Relaxed point defects in Ta2ReAl3 (P63/mmc)

Each is one defect in a periodic cell, named by the atoms that it adds and removes. Nearby atoms may have rearranged, and its site needn't be the most stable one. Unless it was free, the lattice is the bulk crystal's, which may come from another functional.

One Ta vacancy (Al24Re8Ta15), relaxed in r2SCAN:
47
Lattice="-2.5325 4.3864 -8.4068 -2.5325 4.3864 8.4068 10.1299 0 0" pbc="T T T"
Al -1.265 5.106 -6.301
Al 1.238 5.118 -6.322
Al 6.275 5.088 -6.316
Al 3.773 5.102 -6.229
Ta -0.017 2.915 -4.821
Ta 5.076 2.891 -4.766
Re 2.384 4.301 -4.166
Re 7.551 4.361 -4.237
Ta -0.011 5.871 -3.778
Ta 5.054 5.842 -3.673
Al 0.149 1.568 -2.217
Al -1.1 3.731 -2.217
Al 5.076 1.479 -2.094
Al 3.716 3.609 -2.101
Al 6.317 3.659 -2.087
Al -2.55 5.847 -2.093
Al 2.451 5.8 -2.101
Ta 7.691 1.516 -0.558
Ta 2.479 1.5 -0.483
Ta 0.006 5.783 -0.483
Ta 5.033 5.83 -0.55
Re 2.349 4.28 -0.059
Re 5.082 0.01 0.011
Re 0.002 0.145 -0.039
Re -2.406 4.315 -0.039
Al 0.002 2.925 0.473
Ta 5.061 2.899 0.51
Ta -2.54 7.306 0.488
Ta 2.509 7.32 0.51
Al 3.783 5.108 1.958
Al 6.315 5.109 1.996
Al 5.049 7.301 1.996
Al 2.549 2.911 2.1
Al 7.544 2.89 2.091
Al -1.275 5.124 2.106
Al 1.263 5.138 2.1
Al -0.013 7.286 2.085
Ta 5.041 2.95 3.641
Ta -0.005 2.921 3.859
Re 2.586 4.417 4.182
Re 7.553 4.359 4.17
Ta 0.014 5.827 4.629
Ta 5.127 5.884 4.768
Al -1.276 3.64 6.313
Al 6.328 3.641 6.32
Al 1.262 3.653 6.307
Al 3.818 3.656 6.312

One Re vacancy (Al24Re7Ta16), relaxed in r2SCAN:
47
Lattice="-2.5325 4.3864 -8.4068 -2.5325 4.3864 8.4068 10.1299 0 0" pbc="T T T"
Al -1.262 5.12 -6.475
Al 6.324 5.125 -6.469
Al 1.246 5.113 -6.305
Al 3.817 5.118 -6.297
Ta -0.029 2.94 -4.758
Ta 5.091 2.94 -4.776
Re -2.533 4.386 -4.293
Re 2.529 4.392 -4.203
Ta 0 5.849 -3.7
Ta 5.066 5.882 -3.649
Al 6.329 3.654 -2.151
Al 5.07 1.478 -2.122
Al -1.266 3.643 -2.14
Al 1.256 3.64 -2.11
Al 3.815 3.652 -2.122
Al -2.543 5.855 -2.14
Al 2.546 5.863 -2.102
Al -0.003 1.472 -1.938
Ta -0.01 5.843 -0.553
Ta 2.602 1.503 -0.529
Ta 7.539 1.513 -0.527
Ta 5.08 5.773 -0.527
Re 5.065 0 0
Re -2.532 4.386 0
Re 2.532 4.386 0
Ta -0.015 3 0.527
Ta -2.474 7.259 0.527
Ta 2.463 7.27 0.529
Ta 5.075 2.93 0.553
Al 5.068 7.301 1.938
Al 2.518 2.91 2.102
Al 7.608 2.918 2.14
Al 1.25 5.121 2.122
Al 3.808 5.133 2.11
Al 6.331 5.13 2.14
Al -0.005 7.294 2.122
Al -1.264 5.119 2.151
Ta -0.001 2.891 3.649
Ta 5.065 2.924 3.7
Re 2.536 4.38 4.203
Re -2.532 4.387 4.293
Ta -0.026 5.833 4.776
Ta 5.094 5.832 4.758
Al 1.248 3.655 6.297
Al 3.818 3.66 6.305
Al -1.259 3.647 6.469
Al 6.327 3.653 6.475

One Al vacancy (Al23Re8Ta16), relaxed in r2SCAN:
47
Lattice="-2.5325 4.3864 -8.4068 -2.5325 4.3864 8.4068 10.1299 0 0" pbc="T T T"
Al 3.818 5.121 -6.305
Al 6.324 5.124 -6.305
Al -1.24 5.342 -6.305
Al 1.245 5.325 -6.305
Ta 0.002 2.993 -4.76
Ta 5.071 2.907 -4.745
Re -2.502 4.417 -4.21
Re 2.514 4.437 -4.198
Ta 5.062 5.843 -3.669
Ta 0.013 5.853 -3.604
Al 5.081 1.439 -2.216
Al -0.01 1.482 -2.118
Al 1.259 3.646 -2.107
Al 3.817 3.63 -2.142
Al 6.328 3.637 -2.138
Al -1.255 3.656 -2.1
Al -2.542 5.868 -2.086
Al 2.548 5.825 -1.987
Ta 2.545 1.466 -0.599
Ta 7.595 1.456 -0.534
Ta 5.084 5.85 -0.509
Ta -0.011 5.855 -0.49
Re 0.03 0.03 0.006
Re 5.047 0.051 -0.005
Re 2.556 4.193 0.043
Re 7.583 4.396 -0.003
Ta -0.018 2.94 0.484
Ta 5.087 2.933 0.498
Ta 2.539 7.294 0.541
Ta -2.531 7.379 0.557
Al 7.605 2.919 2.102
Al 1.274 5.015 2.102
Al 3.803 5.025 2.102
Al -1.257 5.144 2.102
Al 6.325 5.144 2.102
Al 0.007 7.317 2.102
Al 5.069 7.317 2.102
Ta -0.018 2.94 3.719
Ta 5.087 2.933 3.705
Re 2.556 4.193 4.161
Re 7.583 4.396 4.207
Ta 5.084 5.85 4.712
Ta -0.011 5.855 4.693
Al 1.259 3.646 6.31
Al 3.817 3.63 6.346
Al 6.328 3.637 6.341
Al -1.255 3.656 6.304
